Computed properties of Zr7Mn2 (C2/m)

Zr7Mn2 was derived from Ti7Mn2 (C2/m; itself a constructed crystal) by replacing Ti by Zr.

VASP relaxed the cell in r2SCAN, with PBE PAW potentials (Mn_pv, Zr_sv), a 500 eV cutoff, Gaussian smearing of 0.1 eV. A copy was also relaxed with PBEsol (VASP) and the machine-learned potential PET-OMat-S.

Computing times, on virtual CPUs of a shared AMD EPYC server
Method | k-points | One run
r2SCAN (VASP) | 11×11×4 | 4.9 min on 16 CPUs
PBEsol (VASP) | 11×11×4 | 2.6 min on 12 CPUs
PET-OMat-S | n/a | under 1 s on 1 CPU
One run is the wall time to compute the 9-atom cell from scratch, at fixed geometry with those k-points, plus any analysis of its bands, orbitals and charges, which differs between methods.

The properties listed below are for a state with no moment on Mn. The formation energy's elemental references include antiferromagnetic fcc Mn. The density of states is a broadened average over interpolated bands, and can be 20% or more from the value at the Fermi level itself.

data_Zr7Mn2
_symmetry_space_group_name_H-M 'C2/m'
_symmetry_Int_Tables_number 12
_cell_length_a 11.072
_cell_length_b 3.287
_cell_length_c 10.571
_cell_angle_alpha 90
_cell_angle_beta 109.01
_cell_angle_gamma 90
loop_
_atom_site_label
_atom_site_fract_x
_atom_site_fract_y
_atom_site_fract_z
Zr1 0 0 0
Zr2 0.0273 0 0.3139
Zr3 0.3047 0 0.1261
Zr4 0.3245 0 0.423
Mn1 0.664 0 0.2178

At 0 K, PET-OMat-S finds no imaginary vibration in a supercell of 36 atoms. In r2SCAN it is unstable against its elements.

Formation energy (eV/atom): r2SCAN gives 0.057, PBEsol gives −0.033, PET-OMat-S gives −0.034
Volume per atom (Å³): r2SCAN gives 20.21, PBEsol gives 19.34, PET-OMat-S gives 20.13
Bulk modulus (GPa): PET-OMat-S gives 101
Density of states at E_F (states/eV per atom): r2SCAN gives 0.79, PBEsol gives 0.95

It has no band gap in r2SCAN, and the states at the Fermi level are mainly Zr d and Mn d.